Relaxed crystal structures

RhAl3 (Pm-3m), relaxed in PBE:
{"group": "Pm-3m", "cell": {"a": 3.874}, "sites": [["Rh", "1a", 0, 0, 0], ["Al", "3c", 0, 0.5, 0.5]]}
